Relaxed structures from a DFT study of Sb on Hf's site in HfZrO4 (P-1)

They can include metastable forms and reference structures, such as a clean host or a free molecule. Learned potentials proposed many of the starting structures, and made any amorphous part.

A periodic cell (Hf23O96SbZr24, charge +1), relaxed in r2SCAN:
144
Lattice="4.2063 -10.4216 -5.2528 -4.2767 -10.3946 5.2606 -6.9153 -0.0147 -10.4522" pbc="T T T"
Zr -3.608 -10.663 -14.145
O -2.585 -9.17 -12.877
O -4.355 -11.338 -12.262
O -4.264 -6.1 -12.272
Zr -0.964 -10.199 -11.969
Hf -3.16 -12.826 -11.553
Hf -3.157 -7.662 -11.551
O -4.874 -13.908 -11.262
O -4.884 -8.7 -11.261
O -6.673 -16.943 -10.564
O -6.728 -11.724 -10.569
O -1.602 -11.704 -10.577
O -6.699 -6.503 -10.576
O -6.705 -1.274 -10.569
O -2.052 -9.147 -10.323
O -7.136 -19.493 -10.25
O -3.93 -17.364 -9.681
O -3.896 -6.973 -9.655
O -3.916 -12.179 -9.65
Sb -5.598 -18.386 -9.48
Hf -5.633 -13.253 -9.371
Hf -5.615 -8.048 -9.375
Hf -0.479 -8.038 -9.383
Hf -5.599 -2.829 -9.371
Zr -2.703 -5.447 -8.962
Zr -7.883 -15.852 -8.931
Zr -2.712 -15.827 -8.932
Zr -7.849 -10.659 -8.938
Zr -2.722 -10.657 -8.936
Zr -7.824 -5.439 -8.942
O -4.462 -14.768 -8.66
O -4.453 -9.562 -8.661
O 0.693 -9.542 -8.671
O -4.426 -4.335 -8.671
O -6.257 -17.132 -8.028
O -6.273 -11.801 -7.95
O -1.131 -11.787 -7.964
O -6.231 -6.575 -7.963
O -1.121 -6.572 -7.984
O -6.232 -1.387 -7.947
O -6.759 -14.311 -7.719
O -1.642 -14.277 -7.738
O -6.753 -9.071 -7.726
O -1.618 -9.069 -7.726
O -6.734 -3.869 -7.72
O 1.691 -11.309 -7.055
O -3.454 -16.513 -7.037
O -8.567 -11.294 -7.01
O -3.439 -11.304 -7.019
O -8.543 -6.1 -7.026
O -3.419 -6.086 -7.032
Zr -0.037 -10.204 -6.76
Zr -5.165 -15.403 -6.732
Zr -5.162 -10.205 -6.741
Zr -5.138 -4.98 -6.748
Hf -2.287 -18.019 -6.312
Hf -7.395 -12.819 -6.303
Hf -2.266 -12.814 -6.314
Hf -7.326 -7.59 -6.35
Hf -2.255 -7.604 -6.324
O -4.009 -19.094 -6.018
O -9.12 -13.878 -6.017
O -3.991 -13.897 -6.03
O -9.091 -8.652 -6.008
O -3.981 -8.676 -6.035
O 1.183 -8.701 -6.044
O -3.96 -3.456 -6.045
O -5.862 -16.902 -5.357
O -0.702 -11.701 -5.35
O -0.681 -6.494 -5.36
O -0.713 -16.903 -5.349
O -5.841 -11.689 -5.329
O -5.831 -6.483 -5.333
O -6.314 -14.336 -5.101
O -1.178 -14.344 -5.125
O -6.301 -9.128 -5.107
O -1.153 -9.138 -5.12
O -6.268 -3.927 -5.103
O -1.155 -3.931 -5.131
O 2.138 -6.95 -4.465
O -3.043 -17.352 -4.423
O -3.027 -12.157 -4.423
O 2.111 -12.163 -4.44
O -8.172 -12.124 -4.419
O -3.006 -6.949 -4.426
O -2.997 -1.726 -4.444
Hf 0.392 -13.229 -4.156
Hf 0.409 -8.033 -4.153
Hf -4.748 -13.228 -4.128
Hf -4.719 -8.024 -4.13
Hf -4.7 -2.816 -4.134
Zr -1.844 -15.837 -3.717
Zr -6.968 -10.62 -3.706
Zr -1.831 -10.639 -3.713
Zr -1.805 -5.433 -3.718
O 1.569 -14.746 -3.452
O -3.576 -14.738 -3.426
O -3.56 -9.537 -3.426
O 1.579 -9.539 -3.439
O -8.768 -9.446 -3.418
O -3.536 -4.33 -3.433
O -0.263 -16.978 -2.733
O -5.394 -11.752 -2.729
O -0.25 -11.772 -2.739
O -5.352 -6.563 -2.719
O -0.211 -6.569 -2.743
O -0.756 -19.477 -2.459
O -0.74 -14.262 -2.508
O -5.884 -14.244 -2.483
O -5.871 -9.052 -2.483
O -0.733 -9.059 -2.505
O -0.7 -3.856 -2.506
O -2.569 -16.488 -1.794
O -7.709 -11.259 -1.814
O -2.554 -11.291 -1.792
O -2.522 -6.082 -1.797
Zr 0.859 -15.388 -1.552
Zr -4.31 -15.383 -1.51
Zr -4.278 -10.183 -1.505
Zr 0.84 -10.206 -1.528
Zr -4.252 -4.988 -1.508
Zr 0.882 -4.993 -1.532
Hf -1.42 -17.991 -1.099
Hf -6.525 -12.773 -1.081
Hf -1.385 -12.808 -1.091
Hf -1.361 -7.599 -1.091
Hf -1.348 -2.393 -1.086
O -3.103 -13.878 -0.796
O -3.082 -8.669 -0.795
O -3.062 -3.467 -0.802
O -4.946 -11.684 -0.103
O -0.287 -14.365 0.104
O -5.399 -9.124 0.149
O -0.28 -9.143 0.112
O -0.243 -3.923 0.106
O -2.135 -12.156 0.814
O -2.107 -6.944 0.81
Hf -3.86 -13.223 1.097
Hf -3.825 -8.014 1.106
Zr -6.07 -10.624 1.547
O -2.679 -14.741 1.805
O -2.659 -9.531 1.818
O -4.477 -11.758 2.52
Zr -3.378 -10.209 3.719

A periodic cell (Hf11O48SbZr12, charge +1), relaxed in HSE06:
72
Lattice="-6.0065 5.1987 -5.2178 -6.0416 -5.2094 -5.2139 -3.3502 0.0228 10.493" pbc="T T T"
O -8.589 -0.872 -7.089
Zr -10.309 0.226 -6.686
Hf -7.396 -2.345 -6.33
Hf -7.353 2.807 -6.294
O -9.061 1.698 -5.99
O -10.938 -1.277 -5.307
O -6.241 1.249 -5.103
O -6.169 -3.85 -4.979
O -11.373 1.273 -5.026
O -8.129 -1.679 -4.47
O -8.097 3.488 -4.422
Hf -9.83 -2.817 -4.095
Hf -9.787 2.383 -4.113
Zr -12.053 -0.226 -3.662
Zr -6.929 -0.233 -3.697
O -8.604 0.886 -3.37
O -5.328 -1.563 -2.834
O -10.469 -1.346 -2.69
O -5.342 3.797 -2.704
O -5.79 1.267 -2.468
O -10.907 1.344 -2.445
O -5.942 -4.02 -2.315
O -12.785 -0.877 -1.769
O -7.606 -0.909 -1.818
O -2.527 -0.908 -1.837
O -7.685 4.262 -1.798
Zr -14.485 0.203 -1.467
Zr -9.341 0.211 -1.483
Zr -4.196 0.226 -1.487
Hf -6.485 -2.45 -1.055
Hf -6.456 2.796 -1.061
O -3.007 1.693 -0.769
O -8.214 -3.489 -0.726
O -8.165 1.695 -0.745
O -4.914 -1.273 -0.147
O -10.037 -1.25 -0.066
O -5.334 1.283 0.15
O -10.506 1.297 0.157
O -12.381 -1.668 0.834
O -7.23 -1.715 0.827
O -7.212 3.496 0.818
Hf -8.925 2.398 1.128
Hf -8.938 -2.8 1.15
Zr -11.186 -0.179 1.545
Zr -6.032 -0.221 1.523
Zr -0.883 -0.218 1.582
O -7.748 -4.298 1.881
O -7.729 0.909 1.852
O -2.59 0.914 1.851
O -12.983 1.02 1.855
O -9.625 -1.31 2.529
O -4.45 -1.33 2.491
O -9.558 3.882 2.539
O -10.064 -3.849 2.837
O -10.053 1.37 2.766
O -4.912 1.355 2.768
O -6.758 -0.878 3.421
Zr -3.342 0.238 3.732
Zr -8.446 0.254 3.723
Hf -5.522 -2.361 4.117
Hf -5.552 2.831 4.178
O -7.279 -3.438 4.463
O -7.275 1.745 4.474
O -9.084 -1.281 5.131
O -4.038 -1.25 5.139
O -9.142 3.979 5.161
O -4.476 1.303 5.407
O -6.348 -1.673 6.017
Sb -7.984 -2.723 6.213
Hf -8.029 2.392 6.363
Zr -5.122 -0.182 6.797
O -6.825 0.92 7.104

A periodic cell (Hf11O48SbZr12, net moment 1 μB), relaxed in HSE06:
72
Lattice="-6.0065 5.1987 -5.2178 -6.0416 -5.2094 -5.2139 -3.3502 0.0228 10.493" pbc="T T T"
O -8.545 -0.881 -7.029
Zr -10.276 0.213 -6.709
Hf -7.367 -2.393 -6.305
Hf -7.341 2.804 -6.296
O -9.066 1.72 -6.005
O -10.926 -1.276 -5.308
O -6.284 -3.969 -5.134
O -6.246 1.262 -5.095
O -11.369 1.266 -5.044
O -8.101 -1.736 -4.411
O -8.076 3.472 -4.407
Hf -9.826 -2.823 -4.107
Hf -9.795 2.382 -4.108
Zr -12.045 -0.226 -3.659
Zr -6.911 -0.233 -3.68
O -8.617 0.871 -3.384
O -10.471 -1.35 -2.695
O -5.354 -1.335 -2.672
O -5.318 3.838 -2.712
O -10.928 1.342 -2.454
O -5.803 1.337 -2.474
O -5.886 -3.939 -2.386
O -12.779 -0.872 -1.753
O -7.66 -0.898 -1.782
O -2.512 -0.883 -1.805
O -7.65 4.298 -1.79
Zr -14.511 0.204 -1.475
Zr -9.355 0.213 -1.484
Zr -4.233 0.208 -1.502
Hf -6.457 -2.405 -1.06
Hf -6.449 2.812 -1.069
O -8.197 -3.474 -0.754
O -8.171 1.723 -0.763
O -3.05 1.736 -0.798
O -10.028 -1.268 -0.076
O -4.888 -1.272 -0.082
O -5.356 1.267 0.143
O -10.487 1.274 0.159
O -7.209 -1.728 0.837
O -7.196 3.479 0.833
O -12.337 -1.733 0.858
Hf -8.934 -2.807 1.133
Hf -8.918 2.392 1.127
Zr -6.018 -0.22 1.549
Zr -0.871 -0.215 1.541
Zr -11.149 -0.219 1.568
O -7.733 0.883 1.842
O -2.602 0.88 1.825
O -7.754 -4.32 1.858
O -12.89 0.874 1.86
O -9.582 -1.334 2.536
O -4.439 -1.344 2.521
O -9.556 3.873 2.543
O -10.07 -3.846 2.769
O -4.913 1.348 2.76
O -10.045 1.36 2.776
O -6.749 -0.875 3.456
Zr -8.466 0.242 3.741
Zr -3.328 0.233 3.726
Hf -5.522 -2.372 4.136
Hf -5.555 2.822 4.171
O -7.283 -3.458 4.463
O -7.28 1.74 4.465
O -3.995 -1.256 5.138
O -9.139 -1.236 5.14
O -9.106 3.936 5.16
O -4.467 1.282 5.377
O -6.265 -1.73 6.052
Sb -7.955 -2.78 6.291
Hf -8.03 2.399 6.368
Zr -5.116 -0.181 6.801
O -6.852 0.874 7.073

A periodic cell (Hf11O48SbZr12, charge -1), relaxed in HSE06:
72
Lattice="-6.0065 5.1987 -5.2178 -6.0416 -5.2094 -5.2139 -3.3502 0.0228 10.493" pbc="T T T"
O -8.541 -0.894 -7.03
Zr -10.267 0.208 -6.719
Hf -7.363 -2.401 -6.299
Hf -7.338 2.82 -6.297
O -9.066 1.732 -6.021
O -10.937 -1.27 -5.318
O -6.387 -4.048 -5.237
O -6.253 1.303 -5.092
O -11.357 1.275 -5.038
O -8.11 -1.75 -4.398
O -8.069 3.484 -4.417
Hf -9.829 -2.822 -4.125
Hf -9.787 2.389 -4.116
Zr -12.052 -0.219 -3.67
Zr -6.91 -0.236 -3.683
O -8.616 0.878 -3.394
O -10.488 -1.349 -2.712
O -5.312 3.856 -2.726
O -5.427 -1.211 -2.559
O -10.923 1.343 -2.466
O -5.81 1.383 -2.487
O -5.916 -3.975 -2.34
O -12.787 -0.878 -1.768
O -7.73 -0.931 -1.795
O -2.514 -0.871 -1.814
O -7.659 4.289 -1.81
Zr -14.524 0.216 -1.487
Zr -9.359 0.209 -1.497
Zr -4.252 0.209 -1.506
Hf -6.453 -2.387 -1.068
Hf -6.456 2.823 -1.083
O -8.199 -3.475 -0.77
O -8.17 1.719 -0.775
O -3.086 1.768 -0.82
O -10.036 -1.277 -0.096
O -4.875 -1.27 -0.051
O -5.376 1.263 0.135
O -10.48 1.266 0.15
O -7.209 -1.722 0.829
O -7.194 3.479 0.826
O -12.324 -1.751 0.85
Hf -8.936 -2.807 1.105
Hf -8.917 2.393 1.111
Zr -6.025 -0.215 1.55
Zr -0.862 -0.189 1.516
Zr -11.137 -0.24 1.567
O -7.761 -4.323 1.833
O -7.739 0.884 1.826
O -2.614 0.875 1.807
O -12.852 0.815 1.863
O -9.568 -1.337 2.511
O -4.441 -1.343 2.522
O -9.559 3.877 2.534
O -10.068 -3.828 2.719
O -4.918 1.348 2.745
O -10.048 1.369 2.769
O -6.754 -0.874 3.459
Zr -3.318 0.235 3.712
Zr -8.486 0.251 3.739
Hf -5.513 -2.367 4.125
Hf -5.567 2.822 4.155
O -7.257 -3.483 4.422
O -7.283 1.737 4.453
O -3.944 -1.252 5.117
O -9.24 -1.144 5.084
O -9.08 3.925 5.153
O -4.473 1.277 5.35
O -6.169 -1.747 6.039
Sb -7.875 -2.803 6.294
Hf -8.033 2.406 6.364
Zr -5.112 -0.169 6.786
O -6.866 0.855 7.052

A periodic cell (Hf11O48SbZr12, charge +1), relaxed in DD-RSH-CAM:
72
Lattice="-6.0065 5.1987 -5.2178 -6.0416 -5.2094 -5.2139 -3.3502 0.0228 10.493" pbc="T T T"
O -8.594 -0.878 -7.1
Zr -10.302 0.228 -6.687
Hf -7.398 -2.346 -6.335
Hf -7.358 2.808 -6.295
O -9.055 1.688 -5.977
O -10.946 -1.273 -5.314
O -6.229 1.246 -5.095
O -6.157 -3.854 -4.97
O -11.358 1.277 -5.018
O -8.13 -1.667 -4.484
O -8.105 3.501 -4.439
Hf -9.821 -2.813 -4.092
Hf -9.782 2.386 -4.11
Zr -12.058 -0.224 -3.665
Zr -6.93 -0.233 -3.69
O -8.593 0.895 -3.357
O -5.348 -1.576 -2.848
O -10.48 -1.34 -2.698
O -5.355 3.793 -2.712
O -5.777 1.258 -2.458
O -10.896 1.343 -2.436
O -5.942 -4.04 -2.293
O -2.536 -0.918 -1.852
O -12.794 -0.886 -1.785
O -7.618 -0.921 -1.831
O -7.7 4.245 -1.818
Zr -14.485 0.197 -1.469
Zr -9.338 0.211 -1.483
Zr -4.186 0.231 -1.479
Hf -6.487 -2.452 -1.059
Hf -6.462 2.798 -1.062
O -3 1.69 -0.756
O -8.209 -3.499 -0.713
O -8.157 1.681 -0.73
O -4.926 -1.268 -0.155
O -10.048 -1.247 -0.075
O -10.496 1.3 0.165
O -5.322 1.288 0.158
O -12.386 -1.658 0.821
O -7.235 -1.701 0.81
O -7.219 3.51 0.802
Hf -8.934 -2.797 1.15
Hf -8.919 2.4 1.129
Zr -11.188 -0.18 1.544
Zr -6.034 -0.217 1.523
Zr -0.886 -0.219 1.582
O -7.741 -4.288 1.895
O -7.718 0.922 1.867
O -2.58 0.925 1.866
O -12.983 1.029 1.862
O -9.635 -1.308 2.522
O -4.466 -1.33 2.486
O -9.569 3.89 2.53
O -10.051 -3.85 2.842
O -10.041 1.369 2.773
O -4.896 1.355 2.779
O -6.768 -0.888 3.406
Zr -3.335 0.237 3.73
Zr -8.443 0.257 3.721
Hf -5.525 -2.361 4.114
Hf -5.556 2.831 4.177
O -7.28 -3.443 4.481
O -7.266 1.729 4.489
O -9.084 -1.29 5.125
O -4.051 -1.248 5.133
O -9.152 3.976 5.152
O -4.466 1.304 5.415
O -6.363 -1.669 6.007
Sb -7.985 -2.726 6.211
Hf -8.024 2.392 6.364
Zr -5.128 -0.181 6.797
O -6.817 0.929 7.119

A periodic cell (Hf11O48SbZr12, net moment 1 μB), relaxed in DD-RSH-CAM:
72
Lattice="-6.0065 5.1987 -5.2178 -6.0416 -5.2094 -5.2139 -3.3502 0.0228 10.493" pbc="T T T"
O -8.562 -0.904 -7.059
Zr -10.271 0.212 -6.704
Hf -7.372 -2.392 -6.302
Hf -7.348 2.804 -6.293
O -9.052 1.697 -5.984
O -10.94 -1.279 -5.317
O -6.261 -3.967 -5.123
O -6.234 1.263 -5.085
O -11.354 1.268 -5.031
O -8.116 -1.712 -4.436
O -8.089 3.495 -4.43
Hf -9.82 -2.823 -4.109
Hf -9.785 2.382 -4.108
Zr -12.053 -0.225 -3.662
Zr -6.914 -0.239 -3.682
O -8.599 0.894 -3.359
O -10.49 -1.348 -2.704
O -5.365 -1.33 -2.677
O -5.335 3.839 -2.722
O -5.787 1.336 -2.466
O -5.88 -3.959 -2.361
O -10.908 1.34 -2.442
O -12.795 -0.894 -1.777
O -7.677 -0.926 -1.81
O -2.525 -0.905 -1.832
O -7.667 4.272 -1.815
Zr -14.505 0.202 -1.472
Zr -9.344 0.209 -1.483
Zr -4.228 0.206 -1.499
Hf -6.463 -2.407 -1.061
Hf -6.456 2.81 -1.067
O -3.034 1.711 -0.775
O -8.182 -3.501 -0.731
O -8.157 1.697 -0.739
O -10.042 -1.269 -0.084
O -4.9 -1.277 -0.09
O -10.476 1.278 0.168
O -5.343 1.269 0.153
O -12.354 -1.705 0.833
O -7.224 -1.704 0.814
O -7.212 3.504 0.811
Hf -8.927 -2.807 1.129
Hf -8.911 2.391 1.126
Zr -6.026 -0.22 1.545
Zr -0.878 -0.209 1.542
Zr -11.158 -0.219 1.564
O -7.736 -4.292 1.889
O -12.881 0.912 1.878
O -7.718 0.907 1.868
O -2.587 0.904 1.852
O -9.599 -1.333 2.524
O -4.455 -1.342 2.512
O -9.57 3.878 2.535
O -10.054 -3.851 2.777
O -4.896 1.346 2.769
O -10.029 1.359 2.783
O -6.764 -0.898 3.43
Zr -8.459 0.24 3.744
Zr -3.32 0.233 3.729
Hf -5.525 -2.369 4.134
Hf -5.561 2.821 4.172
O -7.271 -3.474 4.491
O -7.265 1.717 4.487
O -4.011 -1.259 5.13
O -9.149 -1.238 5.126
O -9.119 3.932 5.151
O -4.455 1.286 5.388
O -6.293 -1.706 6.028
Sb -7.939 -2.782 6.274
Hf -8.025 2.398 6.367
Zr -5.125 -0.179 6.797
O -6.833 0.901 7.101

A periodic cell (Hf11O48SbZr12, charge -1), relaxed in DD-RSH-CAM:
72
Lattice="-6.0065 5.1987 -5.2178 -6.0416 -5.2094 -5.2139 -3.3502 0.0228 10.493" pbc="T T T"
O -8.56 -0.921 -7.063
Zr -10.268 0.206 -6.715
Hf -7.37 -2.401 -6.298
Hf -7.343 2.815 -6.298
O -9.053 1.707 -5.998
O -10.949 -1.272 -5.328
O -6.378 -4.057 -5.243
O -6.242 1.308 -5.082
O -11.344 1.275 -5.024
O -8.128 -1.729 -4.422
O -8.081 3.505 -4.44
Hf -9.827 -2.823 -4.124
Hf -9.78 2.389 -4.116
Zr -12.058 -0.219 -3.671
Zr -6.916 -0.239 -3.687
O -8.599 0.899 -3.368
O -10.509 -1.348 -2.722
O -5.323 3.866 -2.738
O -5.459 -1.179 -2.538
O -10.908 1.342 -2.456
O -5.793 1.394 -2.481
O -5.91 -3.988 -2.315
O -7.763 -0.967 -1.824
O -12.805 -0.899 -1.79
O -2.529 -0.895 -1.839
O -7.674 4.268 -1.836
Zr -14.527 0.211 -1.487
Zr -9.354 0.205 -1.496
Zr -4.255 0.204 -1.505
Hf -6.458 -2.385 -1.068
Hf -6.461 2.826 -1.087
O -8.155 1.696 -0.753
O -3.073 1.747 -0.795
O -8.184 -3.5 -0.744
O -10.048 -1.28 -0.103
O -4.885 -1.278 -0.051
O -5.366 1.264 0.143
O -10.463 1.268 0.158
O -12.339 -1.725 0.826
O -7.226 -1.697 0.804
O -7.21 3.504 0.804
Hf -8.931 -2.81 1.106
Hf -8.913 2.394 1.111
Zr -6.028 -0.217 1.548
Zr -0.865 -0.184 1.515
Zr -11.138 -0.243 1.561
O -7.722 0.906 1.849
O -2.597 0.899 1.83
O -7.74 -4.293 1.867
O -12.83 0.846 1.882
O -9.582 -1.335 2.496
O -4.452 -1.342 2.516
O -9.571 3.885 2.528
O -10.058 -3.833 2.722
O -4.902 1.344 2.755
O -10.029 1.364 2.777
O -6.766 -0.901 3.434
Zr -8.48 0.249 3.745
Zr -3.31 0.236 3.715
Hf -5.503 -2.365 4.12
Hf -5.574 2.821 4.154
O -7.237 -3.507 4.457
O -7.268 1.714 4.476
O -3.951 -1.255 5.105
O -9.27 -1.131 5.066
O -9.092 3.918 5.141
O -4.462 1.281 5.358
O -6.173 -1.727 6.012
Sb -7.837 -2.816 6.282
Hf -8.031 2.409 6.363
Zr -5.116 -0.164 6.788
O -6.849 0.88 7.077
